Relaxed structures from a DFT study of O on N's site in a stack of amorphous SiO2 between TaN(001) electrodes with 4.0 more O per nm²

They can include metastable forms and reference structures, such as a clean host or a free molecule. Learned potentials proposed many of the starting structures, and made any amorphous part.

A periodic cell (N64O105Si47Ta65), relaxed in r2SCAN:
281
Lattice="11.2093 0 0 0 11.2093 0 0.1542 0.5646 28.8184" pbc="T T T"
Ta 9.921 7.305 0.025
N 0.899 7.572 0.043
N 11.207 0.735 0.067
N 8.656 2.389 0.053
N 6.004 4.199 0.08
N 10.397 5.08 0.103
N 3.44 5.974 0.121
N 7.754 6.813 0.091
Ta 7.182 8.943 0.082
Ta 9.056 0.207 0.222
Ta 2.23 1.086 0.173
N 8.259 4.685 1.607
Ta 5.222 8.555 1.971
Ta 2.597 10.207 1.999
Ta 4.156 1.639 2.103
N 6.424 2.012 2.078
N 10.817 2.862 2.128
N 4.041 3.874 2.13
N 1.323 5.335 2.072
N 5.638 6.378 2.148
N 3.033 8.125 2.122
Ta 6.946 10.989 2.093
Ta 11.052 0.592 2.226
Ta 1.891 3.237 2.216
Ta 10.278 5.049 2.203
N 9.94 7.312 2.163
Ta 9.463 9.506 2.152
N 4.772 10.711 2.223
N 1.967 1.069 2.344
Ta 8.575 2.651 2.299
Ta 6.241 4.249 2.309
Ta 3.429 6.02 2.263
Ta 7.834 6.636 2.313
Ta 0.94 7.488 2.303
N 7.379 8.823 2.312
N 0.466 9.697 2.257
N 8.924 0.498 2.355
Ta 10.587 3.05 4.217
Ta 0.956 5.447 4.25
N 5.13 8.554 4.217
N 4.423 1.47 4.251
Ta 6.503 2.2 4.258
Ta 3.779 3.519 4.302
Ta 5.374 6.395 4.348
Ta 9.811 7.028 4.269
N 2.588 10.158 4.282
N 6.883 11.145 4.288
N 11.182 0.94 4.397
N 1.549 3.352 4.448
Ta 8.15 4.645 4.44
N 9.43 9.177 4.368
Ta 9.093 0.172 4.544
N 5.873 4.273 4.538
O 3.164 5.57 4.476
N 0.734 7.671 4.478
Ta 2.985 7.983 4.486
Ta 0.309 9.874 4.524
Ta 4.724 10.626 4.518
Ta 2.167 1.195 4.568
N 8.596 2.393 4.56
N 7.591 6.776 4.593
Ta 7.265 8.938 4.582
N 10.214 5.009 4.963
Ta 4.155 1.632 6.475
N 6.319 1.934 6.471
N 3.794 3.844 6.538
Ta 5.285 8.618 6.497
Ta 2.367 10.305 6.534
Ta 6.759 10.958 6.515
N 8.914 0.41 6.641
Ta 11.147 0.629 6.583
Ta 1.767 3.295 6.65
N 8.092 4.621 6.646
Ta 3.298 6.047 6.63
Ta 1.003 7.532 6.611
N 3.108 8.259 6.628
Ta 9.447 9.452 6.586
N 1.206 5.394 6.74
N 5.521 6.373 6.663
N 9.918 7.201 6.695
N 4.549 10.703 6.687
N 2.019 1.202 6.813
Ta 8.442 2.555 6.829
N 10.731 2.835 6.842
Ta 5.906 4.147 6.778
Ta 7.73 6.669 6.849
N 7.435 8.809 6.772
N 0.339 9.631 6.798
Ta 10.316 5 7.031
N 4.251 1.627 8.619
Ta 6.509 2.226 8.654
N 5.128 8.533 8.669
N 2.515 10.254 8.723
N 6.824 11.152 8.694
Ta 8.987 0.195 8.806
N 11.13 0.694 8.811
Ta 3.997 3.787 8.838
N 3.382 5.935 8.752
Ta 9.846 7.123 8.83
N 0.814 7.565 8.835
Ta 2.893 8.084 8.775
N 9.44 9.288 8.766
Ta 4.815 10.643 8.803
N 1.745 3.307 8.851
Ta 8.295 4.621 8.885
Ta 5.61 6.363 8.941
Ta 7.24 8.941 8.933
Ta 2.022 1.106 8.974
N 8.669 2.439 8.998
N 6.15 4.314 9.018
Ta 0.41 9.778 8.99
Ta 10.749 2.973 9.093
Ta 1.153 5.389 9.137
N 7.739 6.808 9.102
N 10.29 5.072 9.391
O 3.14 8.32 10.666
O 4.623 10.861 10.709
O 8.704 11.293 10.666
O 2.439 1.108 10.814
O 4.189 3.672 10.787
O 5.201 6.685 10.828
O 7.036 9.016 10.804
O 0.174 9.529 10.872
O 11 2.429 11.032
O 1.492 5.471 11.057
O 9.499 7.701 11.492
Si 3.666 0.506 11.699
O 6.73 3.178 11.716
Si 4.176 7.617 11.688
O 9.134 3.889 11.762
Si 5.107 3.153 11.995
Si 10.468 8.961 12.072
O 7.543 5.748 12.206
Si 10.04 2.637 12.298
Si 6.578 9.185 12.349
Si 8.522 11.216 12.251
O 4.563 1.671 12.381
O 5.042 8.723 12.538
Si 7.757 4.169 12.57
Si 2.024 5.671 12.575
Si 8.465 7.001 12.643
O 8.968 1.464 12.729
O 3.208 6.784 12.68
O 7.036 10.713 12.73
O 9.579 10.105 12.757
O 2.954 10.758 12.793
O 7.497 8.155 13.203
O 5.201 4.14 13.274
O 2.687 4.386 13.295
O 0.103 8.364 13.302
O 0.817 5.945 13.609
O 10.538 3.011 13.819
O 9.47 6.515 13.798
Si 10.978 7.01 14.141
O 8.106 3.92 14.153
Si 3.971 4.46 14.266
Si 2.524 10.742 14.322
O 1.04 11.386 14.748
Si 9.373 3.202 14.961
O 4.473 5.749 15.118
O 2.136 9.345 15.153
O 3.691 11.466 15.197
O 3.746 3.245 15.298
O 8.741 1.855 15.639
O 10.989 7.216 15.732
O 6.156 2.231 15.804
Si 1.044 10.291 16.003
O 10.047 3.988 16.233
Si 4.811 2.853 16.442
O 10.864 9.658 16.52
Si 7.438 1.589 16.551
Si 4.845 5.747 16.71
O 8.617 7.98 16.778
Si 10.246 8.15 16.828
O 7.123 11.217 16.757
Si 3.546 11.476 16.827
O 6.082 6.779 16.991
O 5.264 4.235 17.175
O 1.993 11.02 17.155
O 4.054 1.735 17.339
O 3.408 6.018 17.417
O 4.592 10.419 17.454
Si 10.811 3.674 17.645
O 1.036 4.488 17.681
Si 7.273 7.668 17.689
O 10.96 2.03 17.798
Si 6.144 10.559 17.893
O 7.565 2.266 18.044
O 6.661 9.073 18.167
O 10.742 7.704 18.275
Si 2.305 5.301 18.367
O 9.927 4.161 18.931
Si 0.485 1.272 19.049
O 1.969 1.865 18.993
O 7.761 6.917 19.028
O 1.741 6.55 19.215
O 6.226 11.545 19.18
O 3.132 4.223 19.264
O 0.508 10.88 19.339
Si 7.173 1.629 19.49
Si 0.346 7.258 19.592
Si 2.759 2.831 19.994
O 8.537 1.1 20.188
O 11.026 1.807 20.416
O 3.998 1.893 20.409
Si 9.825 4.837 20.409
O 10.709 6.168 20.386
O 6.383 2.649 20.51
O 0.587 8.541 20.51
Si 7.882 6.793 20.631
O 8.306 5.247 20.837
Si 0.475 10.113 20.793
O 7.713 10.076 21.113
O 1.806 3.247 21.252
O 6.631 7.552 21.435
O 8.957 7.804 21.395
Si 8.816 11.243 21.373
Si 5.179 2.064 21.483
O 10.275 10.555 21.47
Si 0.293 2.776 21.591
O 10.413 3.952 21.62
O 1.733 10.395 21.805
Si 7.706 8.71 21.967
O 5.979 0.875 22.252
O 4.291 2.659 22.747
O 8.534 0.751 22.811
O 0.271 1.951 22.96
Si 2.288 10.27 23.337
Si 7.085 1.073 23.438
O 7.705 9.231 23.489
O 3.511 11.358 23.505
O 2.834 8.824 23.868
Si 3.727 1.711 23.979
O 7.093 2.568 24.078
O 0.99 10.53 24.257
Si 0.744 2.245 24.464
O 6.633 11.305 24.623
O 2.309 1.969 24.677
O 0.755 3.844 24.666
O 8.584 7.544 24.941
O 5.759 4.629 25.01
O 3.972 6.664 24.973
O 5.125 9.082 25.002
Si 8.408 9.14 24.952
O 10.505 5.797 25.144
Si 3.722 8.273 25.123
O 9.704 10.098 25.066
O 4.763 2.085 25.16
Si 6.07 3.05 25.256
O 11.029 1.282 25.405
Si 11.12 10.847 25.397
Si 5.974 10.275 25.663
Si 0.301 4.781 25.874
Si 4.86 5.655 25.899
Si 9.392 6.615 25.944
O 7.382 9.546 26.226
O 3.088 8.543 26.617
O 6.684 2.799 26.743
O 8.462 5.529 26.699
O 5.124 11.062 26.749
O 1.33 5.683 26.773
O 0.428 10.386 26.842
O 10.842 3.716 26.914
O 4.029 4.649 26.88
O 5.738 6.647 26.851
O 10.094 7.662 26.953
Ta 8.184 4.931 28.481
Ta 3.115 8.72 28.542
N 5.253 8.981 28.537
N 2.761 10.824 28.505
N 4.492 2.133 28.698
Ta 6.588 2.585 28.657
Ta 1.453 5.936 28.675
Ta 5.798 6.991 28.746
Ta 4.899 11.089 28.69
N 7.038 11.698 28.709
Ta 10.991 3.476 28.8
N 1.905 3.797 28.811
Ta 3.98 4.299 28.787
N 9.596 9.911 28.794
Ta 0.651 10.341 28.759

A periodic cell (N64O105Si47Ta65), relaxed in r2SCAN:
281
Lattice="11.2093 0 0 0 11.2093 0 0.1542 0.5646 28.8184" pbc="T T T"
N 0 0.785 0.046
N 1.766 3.263 0.038
N 10.381 5.081 0.015
N 3.501 5.94 0.023
N 7.758 6.831 0.046
Ta 9.881 7.215 0.014
N 0.877 7.64 0.03
N 9.461 9.352 0.033
N 8.67 2.424 0.054
N 6.013 4.205 0.084
Ta 7.201 8.972 0.073
Ta 9.009 0.264 0.225
Ta 2.205 0.996 0.203
N 8.327 4.728 1.608
N 1.287 5.409 1.592
N 3.035 8.128 1.937
Ta 5.201 8.612 1.951
Ta 2.624 10.29 2.05
N 6.419 2.042 2.065
N 10.798 2.871 2.132
N 3.983 3.732 2.094
N 5.617 6.412 2.122
Ta 7.044 11.097 2.079
Ta 11.188 0.6 2.221
Ta 4.185 1.528 2.198
Ta 10.402 5.104 2.18
Ta 3.481 5.885 2.164
N 9.893 7.364 2.166
Ta 0.856 7.455 2.236
N 0.496 9.62 2.236
Ta 9.475 9.565 2.187
N 2.024 1.331 2.324
Ta 8.551 2.691 2.316
Ta 6.252 4.274 2.287
Ta 7.83 6.651 2.295
N 7.37 8.889 2.288
N 4.837 10.717 2.275
N 9.081 0.588 2.37
Ta 1.726 3.539 2.355
O 2.161 6.506 3.461
Ta 6.542 2.186 4.224
Ta 10.646 3.13 4.219
N 4.338 1.776 4.35
Ta 9.835 7.05 4.265
N 5.079 8.556 4.263
N 2.554 10.095 4.279
N 6.894 11.188 4.298
N 11.182 1.006 4.416
Ta 3.739 3.924 4.354
Ta 8.207 4.69 4.449
Ta 5.368 6.283 4.354
N 9.375 9.208 4.375
Ta 9.122 0.225 4.547
Ta 2.181 1.075 4.542
N 1.609 3.272 4.526
N 5.976 4.215 4.549
N 7.616 6.838 4.464
Ta 3.042 7.945 4.49
Ta 0.296 9.882 4.485
Ta 4.666 10.767 4.531
N 8.637 2.48 4.594
N 0.615 7.774 4.618
Ta 7.213 8.977 4.586
Ta 1.066 5.482 4.741
N 10.239 5.059 5.003
N 6.451 2.073 6.495
Ta 3.37 5.932 6.493
Ta 2.367 10.349 6.515
Ta 6.673 11.134 6.524
Ta 11.209 0.716 6.612
Ta 4.388 1.512 6.557
N 3.841 3.698 6.587
Ta 7.606 6.935 6.626
N 2.993 8.16 6.606
Ta 5.284 8.488 6.556
Ta 9.535 9.503 6.561
N 8.929 0.442 6.651
N 2.148 1.322 6.725
Ta 1.735 3.481 6.69
N 8.071 4.764 6.68
N 5.511 6.318 6.727
N 9.792 7.264 6.679
N 7.426 9.097 6.739
N 4.533 10.521 6.72
Ta 5.923 4.177 6.833
Ta 0.801 7.524 6.764
N 0.385 9.697 6.804
Ta 8.539 2.604 6.91
N 10.765 2.898 6.879
N 1.262 5.477 6.991
Ta 10.302 5.065 7.071
N 4.327 1.618 8.661
Ta 6.548 2.253 8.722
N 5.104 8.486 8.694
N 9.456 9.332 8.742
N 2.51 10.259 8.713
N 6.85 11.222 8.697
Ta 9.047 0.258 8.822
N 3.41 5.953 8.752
N 7.67 6.839 8.799
Ta 2.892 8.13 8.802
Ta 4.834 10.674 8.834
N 11.16 0.745 8.853
Ta 2.048 1.115 8.895
N 1.751 3.329 8.873
Ta 4.007 3.83 8.871
Ta 8.295 4.623 8.867
Ta 9.963 7.171 8.864
Ta 7.194 9.002 8.871
Ta 5.525 6.295 9.048
N 0.836 7.62 9.003
Ta 0.386 9.813 9.038
N 8.685 2.454 9.125
N 6.175 4.328 9.09
Ta 10.738 2.986 9.161
Ta 1.147 5.398 9.215
N 10.284 5.092 9.427
O 3.135 8.306 10.697
O 4.6 10.816 10.736
O 8.73 11.247 10.676
O 2.439 1.108 10.765
O 4.182 3.665 10.821
O 7.044 8.984 10.767
O 5.166 6.648 10.897
O 0.176 9.59 10.919
O 11.039 2.441 11.08
O 1.532 5.49 11.116
O 9.515 7.684 11.446
Si 3.626 0.497 11.683
O 6.73 3.133 11.714
Si 4.156 7.633 11.745
O 9.145 3.855 11.795
Si 5.105 3.115 12.009
Si 10.469 8.947 12.077
O 7.552 5.712 12.155
Si 10.058 2.616 12.336
Si 6.596 9.17 12.313
Si 8.538 11.188 12.256
O 4.544 1.64 12.383
O 5.058 8.727 12.55
Si 7.753 4.136 12.568
Si 2.042 5.679 12.64
Si 8.474 6.969 12.595
O 9 1.427 12.746
O 7.045 10.692 12.713
O 3.196 6.823 12.758
O 9.566 10.059 12.793
O 2.894 10.765 12.784
O 7.506 8.12 13.157
O 5.232 4.091 13.297
O 2.727 4.389 13.319
O 0.108 8.314 13.284
O 0.826 5.908 13.672
O 9.472 6.478 13.754
O 10.535 2.997 13.86
Si 10.965 6.978 14.145
O 8.089 3.903 14.159
Si 4.008 4.432 14.29
Si 2.489 10.736 14.319
O 1.008 11.371 14.772
Si 9.353 3.191 14.981
O 4.517 5.719 15.135
O 2.112 9.328 15.139
O 3.665 11.449 15.192
O 3.75 3.225 15.321
O 8.729 1.838 15.653
O 10.944 7.196 15.732
O 6.146 2.192 15.821
Si 1.03 10.262 16.014
O 10.012 3.983 16.255
Si 4.808 2.821 16.466
O 10.858 9.624 16.547
Si 7.433 1.56 16.568
Si 4.852 5.713 16.735
O 8.597 7.966 16.802
Si 10.225 8.122 16.847
O 7.133 11.185 16.78
Si 3.539 11.443 16.823
O 6.077 6.75 17.029
O 5.267 4.199 17.203
O 1.991 10.979 17.163
O 4.044 1.699 17.35
O 3.401 5.98 17.416
O 4.594 10.386 17.434
Si 10.797 3.649 17.651
O 1.026 4.458 17.677
Si 7.264 7.645 17.722
O 10.953 2.003 17.773
Si 6.137 10.531 17.904
O 7.549 2.245 18.059
O 6.648 9.047 18.202
O 10.718 7.649 18.288
Si 2.295 5.266 18.365
Si 0.473 1.235 19.023
O 1.958 1.826 18.98
O 9.931 4.129 18.952
O 7.761 6.887 19.053
O 1.731 6.516 19.212
O 6.197 11.525 19.186
O 3.124 4.184 19.257
O 0.494 10.845 19.329
Si 7.147 1.606 19.501
Si 0.335 7.216 19.603
Si 2.743 2.792 19.983
O 8.509 1.071 20.197
O 10.995 1.782 20.373
O 3.976 1.854 20.414
Si 9.828 4.795 20.436
O 10.72 6.122 20.42
O 6.357 2.626 20.521
O 0.576 8.509 20.508
Si 7.881 6.757 20.655
Si 0.457 10.082 20.786
O 8.309 5.212 20.86
O 7.692 10.038 21.113
O 1.782 3.215 21.231
O 8.947 7.775 21.421
Si 8.792 11.208 21.373
Si 5.152 2.04 21.492
O 6.622 7.511 21.454
O 10.254 10.523 21.457
Si 0.279 2.713 21.569
O 10.398 3.888 21.641
O 1.71 10.368 21.803
Si 7.688 8.679 21.978
O 5.951 0.854 22.266
O 4.259 2.648 22.745
O 8.512 0.714 22.813
O 0.304 1.809 22.891
Si 2.267 10.244 23.333
Si 7.066 1.045 23.444
O 7.674 9.219 23.494
O 3.457 11.365 23.523
O 2.844 8.801 23.837
Si 3.687 1.717 23.988
O 7.088 2.536 24.089
O 0.976 10.465 24.273
Si 0.693 2.172 24.405
O 0.559 3.77 24.519
O 6.614 11.288 24.636
O 2.27 2.013 24.691
O 3.996 6.639 24.934
O 8.509 7.514 24.946
O 5.782 4.607 24.982
O 5.111 9.077 25.008
Si 8.367 9.114 24.961
O 10.429 5.763 25.111
Si 3.72 8.245 25.098
O 9.682 10.044 25.068
O 4.738 2.084 25.158
Si 6.064 3.025 25.263
O 10.98 1.228 25.357
Si 11.091 10.797 25.395
Si 5.946 10.272 25.681
Si 0.226 4.699 25.77
Si 4.892 5.641 25.858
Si 9.35 6.599 25.934
O 7.358 9.54 26.242
O 1.346 5.588 26.562
O 3.071 8.48 26.589
O 8.434 5.509 26.699
O 6.651 2.785 26.76
O 4.068 4.618 26.847
O 5.759 6.637 26.812
O 5.09 11.071 26.754
O 10.868 3.658 26.889
O 10.068 7.664 26.918
O 0.403 10.383 26.853
Ta 1.496 6.126 28.404
Ta 8.208 4.942 28.496
Ta 3.19 8.726 28.527
N 5.288 8.995 28.499
N 2.763 10.751 28.558
Ta 6.632 2.58 28.686
Ta 3.94 4.302 28.735
Ta 5.85 7 28.697
Ta 4.931 11.124 28.708
N 7.052 11.678 28.656
N 4.474 2.145 28.79
Ta 11.068 3.547 28.792
Ta 0.625 10.411 28.771

A periodic cell (N65O104Si47Ta65), relaxed in r2SCAN:
281
Lattice="11.2093 0 0 0 11.2093 0 0.1542 0.5646 28.8184" pbc="T T T"
N 0.003 0.776 0.05
N 1.758 3.26 0.037
N 10.37 5.073 0.022
N 3.477 5.944 0.008
N 7.755 6.837 0.046
Ta 9.858 7.232 0.013
N 0.869 7.656 0.026
N 9.456 9.354 0.022
N 8.661 2.421 0.058
N 6.011 4.203 0.086
Ta 7.197 8.976 0.074
Ta 9.008 0.257 0.226
Ta 2.208 1.011 0.209
N 8.31 4.734 1.61
N 1.269 5.391 1.577
N 3.048 8.143 1.909
Ta 5.207 8.613 1.955
Ta 2.617 10.286 2.042
N 6.415 2.043 2.065
N 10.786 2.862 2.131
N 3.97 3.736 2.096
N 5.624 6.413 2.124
Ta 7.037 11.092 2.08
Ta 11.174 0.602 2.229
Ta 4.185 1.538 2.194
Ta 10.391 5.095 2.179
Ta 3.481 5.895 2.173
N 9.909 7.35 2.161
N 0.501 9.621 2.244
Ta 9.489 9.553 2.182
N 2.018 1.324 2.331
Ta 8.547 2.692 2.315
Ta 1.709 3.526 2.347
Ta 6.245 4.274 2.289
Ta 7.833 6.658 2.304
Ta 0.897 7.438 2.294
N 7.378 8.89 2.289
N 4.829 10.718 2.269
N 9.068 0.578 2.374
N 2.187 6.493 3.476
Ta 6.542 2.184 4.225
Ta 10.64 3.129 4.22
N 4.336 1.78 4.349
Ta 9.816 7.044 4.271
N 5.082 8.561 4.258
N 2.549 10.102 4.28
N 6.893 11.184 4.298
N 11.185 1.008 4.419
Ta 3.737 3.921 4.364
Ta 8.199 4.686 4.448
Ta 5.38 6.281 4.359
N 9.366 9.211 4.374
Ta 2.182 1.083 4.544
N 1.602 3.283 4.53
N 7.605 6.835 4.472
Ta 3.035 7.937 4.478
Ta 0.292 9.886 4.493
Ta 4.656 10.771 4.526
Ta 9.123 0.225 4.552
N 8.634 2.476 4.594
N 5.972 4.209 4.551
N 0.581 7.785 4.622
Ta 7.204 8.975 4.587
Ta 1.08 5.497 4.735
N 10.235 5.053 4.998
N 6.445 2.064 6.495
Ta 3.366 5.926 6.506
Ta 2.362 10.343 6.517
Ta 6.671 11.124 6.523
Ta 11.208 0.715 6.612
Ta 4.383 1.504 6.557
N 3.842 3.69 6.593
Ta 7.607 6.926 6.629
N 2.987 8.155 6.612
Ta 5.278 8.484 6.555
Ta 9.527 9.501 6.562
N 8.928 0.442 6.655
N 2.146 1.315 6.729
Ta 1.74 3.472 6.699
N 8.065 4.759 6.675
N 5.508 6.314 6.734
N 9.787 7.263 6.678
N 7.422 9.086 6.74
N 4.53 10.515 6.714
Ta 5.92 4.172 6.833
Ta 0.799 7.516 6.763
N 0.376 9.693 6.803
Ta 8.535 2.603 6.909
N 10.763 2.896 6.886
N 1.253 5.461 6.998
Ta 10.292 5.061 7.068
N 4.327 1.613 8.662
Ta 6.551 2.252 8.723
N 5.1 8.483 8.692
N 9.453 9.326 8.745
N 2.511 10.255 8.715
N 6.85 11.216 8.696
Ta 9.044 0.249 8.824
N 3.409 5.947 8.759
N 7.667 6.833 8.804
Ta 2.885 8.127 8.804
Ta 4.834 10.669 8.832
N 11.158 0.737 8.853
Ta 2.046 1.112 8.899
N 1.749 3.324 8.881
Ta 4.002 3.822 8.872
Ta 8.298 4.624 8.87
Ta 9.959 7.165 8.864
Ta 7.193 8.999 8.872
N 0.833 7.612 9.007
Ta 0.389 9.802 9.029
N 8.684 2.45 9.124
N 6.17 4.325 9.087
Ta 5.523 6.292 9.051
Ta 10.735 2.976 9.163
Ta 1.148 5.397 9.223
N 10.291 5.084 9.424
O 3.137 8.308 10.698
O 4.604 10.811 10.735
O 8.728 11.247 10.679
O 2.44 1.099 10.768
O 4.183 3.658 10.821
O 7.045 8.982 10.768
O 5.164 6.646 10.9
O 0.179 9.588 10.912
O 11.043 2.428 11.082
O 1.525 5.492 11.125
O 9.519 7.674 11.431
Si 3.629 0.489 11.683
O 6.731 3.12 11.705
Si 4.155 7.633 11.747
O 9.147 3.836 11.792
Si 5.107 3.105 12.006
O 7.559 5.698 12.139
Si 10.475 8.935 12.066
Si 10.063 2.603 12.339
Si 6.601 9.16 12.315
Si 8.543 11.176 12.26
O 4.545 1.632 12.384
Si 7.755 4.122 12.56
Si 2.045 5.678 12.646
Si 8.48 6.955 12.582
O 5.062 8.723 12.553
O 7.051 10.68 12.721
O 9.011 1.41 12.757
O 3.195 6.826 12.761
O 9.569 10.041 12.788
O 2.901 10.755 12.786
O 7.512 8.102 13.15
O 5.244 4.082 13.294
O 2.741 4.386 13.308
O 0.118 8.296 13.266
O 0.844 5.899 13.699
O 9.484 6.459 13.735
O 10.537 2.994 13.861
Si 10.97 6.971 14.141
O 8.088 3.895 14.153
Si 4.019 4.429 14.284
Si 2.49 10.736 14.319
O 1.01 11.38 14.765
Si 9.352 3.187 14.979
O 4.53 5.718 15.127
O 2.103 9.332 15.142
O 3.666 11.448 15.194
O 3.753 3.228 15.319
O 8.728 1.835 15.654
O 10.927 7.21 15.724
O 6.147 2.197 15.822
Si 1.024 10.275 16.011
O 10.007 3.985 16.253
Si 4.809 2.825 16.467
O 10.847 9.641 16.539
Si 7.431 1.561 16.569
Si 4.852 5.716 16.73
O 8.587 7.982 16.799
Si 10.215 8.139 16.84
O 7.126 11.188 16.783
Si 3.534 11.449 16.825
O 6.073 6.757 17.029
O 5.266 4.204 17.205
O 1.984 10.991 17.16
O 4.041 1.705 17.349
O 3.396 5.982 17.399
O 4.586 10.393 17.445
Si 10.793 3.655 17.649
O 1.019 4.468 17.671
Si 7.257 7.654 17.723
O 10.953 2.01 17.776
Si 6.13 10.537 17.91
O 7.551 2.248 18.058
O 6.638 9.052 18.209
O 10.713 7.67 18.281
Si 2.29 5.277 18.354
O 9.926 4.132 18.949
Si 0.474 1.246 19.028
O 1.959 1.837 18.984
O 7.76 6.893 19.05
O 1.729 6.535 19.192
O 6.197 11.533 19.19
O 3.114 4.201 19.256
O 0.494 10.856 19.331
Si 7.152 1.611 19.502
Si 0.333 7.231 19.592
Si 2.745 2.807 19.984
O 8.516 1.074 20.192
O 11 1.793 20.38
O 3.987 1.877 20.406
Si 9.829 4.805 20.431
O 10.719 6.133 20.403
O 6.369 2.633 20.525
O 0.577 8.518 20.503
Si 7.883 6.764 20.653
Si 0.46 10.09 20.785
O 8.312 5.22 20.858
O 7.696 10.046 21.113
O 1.789 3.22 21.239
O 8.952 7.783 21.414
Si 8.797 11.214 21.373
Si 5.158 2.048 21.491
O 6.626 7.519 21.454
O 10.258 10.53 21.46
Si 0.283 2.727 21.575
O 10.407 3.907 21.639
O 1.713 10.376 21.803
Si 7.694 8.686 21.977
O 5.956 0.859 22.264
O 4.263 2.647 22.747
O 8.517 0.723 22.811
O 0.293 1.833 22.902
Si 2.275 10.246 23.33
Si 7.071 1.051 23.443
O 7.686 9.224 23.493
O 3.474 11.357 23.515
O 2.849 8.798 23.826
Si 3.697 1.71 23.986
O 7.091 2.541 24.089
O 0.987 10.469 24.275
Si 0.704 2.179 24.415
O 0.608 3.778 24.545
O 6.621 11.291 24.634
O 2.277 1.986 24.689
O 3.997 6.639 24.934
O 8.525 7.517 24.941
O 5.781 4.608 24.986
O 5.117 9.076 24.998
Si 8.378 9.117 24.96
O 10.428 5.749 25.114
Si 3.725 8.245 25.087
O 9.692 10.048 25.071
O 4.744 2.082 25.158
Si 6.067 3.027 25.263
O 10.99 1.232 25.365
Si 11.103 10.801 25.399
Si 5.953 10.27 25.675
Si 0.239 4.707 25.786
Si 4.888 5.64 25.863
Si 9.354 6.596 25.933
O 7.364 9.539 26.238
O 1.342 5.609 26.579
O 3.074 8.491 26.575
O 8.429 5.516 26.701
O 5.097 11.068 26.748
O 6.655 2.787 26.761
O 5.754 6.638 26.818
O 10.868 3.661 26.895
O 4.064 4.616 26.85
O 10.074 7.658 26.92
O 0.411 10.383 26.857
Ta 1.48 6.19 28.414
Ta 8.211 4.943 28.498
Ta 3.188 8.718 28.513
N 5.282 9.002 28.501
N 2.767 10.759 28.551
Ta 6.616 2.577 28.686
Ta 3.935 4.291 28.739
Ta 5.845 7.005 28.702
Ta 4.926 11.129 28.701
N 7.051 11.681 28.656
N 4.474 2.144 28.771
Ta 11.067 3.531 28.795
Ta 0.634 10.398 28.776
